Computed properties of Sr2CaSb2 (Cmc21)

Sr2CaSb2 was built from Sr2MgSb2 (Cmc21; itself a constructed crystal) by replacing Mg by Ca.

Method
Structure relaxed by r2SCAN in our DFT code. Also run on that structure: the hybrid HSE06 (VASP).

Computing times, on virtual CPUs of a shared AMD EPYC server
Method | k-points | One run
r2SCAN (our DFT code) | 5×3×5 | 90 s on 1 CPU
r2SCAN+rVV10 (VASP) | 5×3×5 | not given
mBEEF (VASP) | 5×3×5 | not given
HSE06 (VASP) | 3×2×3 | not given
DD-r2SCANH (VASP) | 3×2×3 | not given
One run is the wall time to compute the 10-atom cell from scratch, at fixed geometry with those k-points, plus any analysis of its bands, orbitals and charges, which differs between methods. One run of DD-r2SCANH (VASP) leaves out the run for its permittivity.

Spin-orbit coupling is left out of the properties listed below, though the crystal holds Sb. For the thermal conductivity, force constants were fitted to randomly displaced supercells, with k-meshes of their own, for the phonons' Boltzmann equation with three-phonon, four-phonon and isotope scattering. The crystal is perfect, ordered and at its 0 K volume, and conduction and scattering by electrons are left out. With r2SCAN or PBEsol, half of about 90 measured crystals came within a fifth and nine in ten within a factor of 2, not counting the softest and most anharmonic, for which no value is given. Heat that tunnels between modes is added, by Wigner's formula. A random alloy can conduct several times less than an ordered one, and tens of times less if its masses differ widely. A learned potential lacks long-range dipole forces, and is typically 10 to 25% from DFT.

Structure
The crystal is orthorhombic (Cmc21). Its primitive cell in extended XYZ format, in Å:
10
Lattice="4.9428 0 0 0 0 8.2247 2.4714 -9.3084 0" pbc="T T T"
Ca 2.471 -1.842 5.373
Ca 4.943 -7.466 1.26
Sr 2.471 -8.642 4.067
Sr 4.943 -0.666 8.179
Sr 2.471 -5.581 6.861
Sr 4.943 -3.727 2.748
Sb 2.471 -5.942 2.086
Sb 4.943 -3.366 6.198
Sb 2.471 -1.158 2.322
Sb 4.943 -8.15 6.434

Stability
At 0 K, r2SCAN finds no imaginary vibration at the zone centre.

Properties
Band gap (eV): r2SCAN gives 1.47, HSE06 gives 1.68
Formation energy (eV/atom): r2SCAN gives −1.236
Volume per atom (Å³): r2SCAN gives 37.84
Mean lattice thermal conductivity at 300 K (W/(m K)): r2SCAN gives 1.12

In r2SCAN the gap is indirect; the valence edge is mainly Sb p. PBEsol in our DFT code disagrees on the band gap, giving 0.87 eV.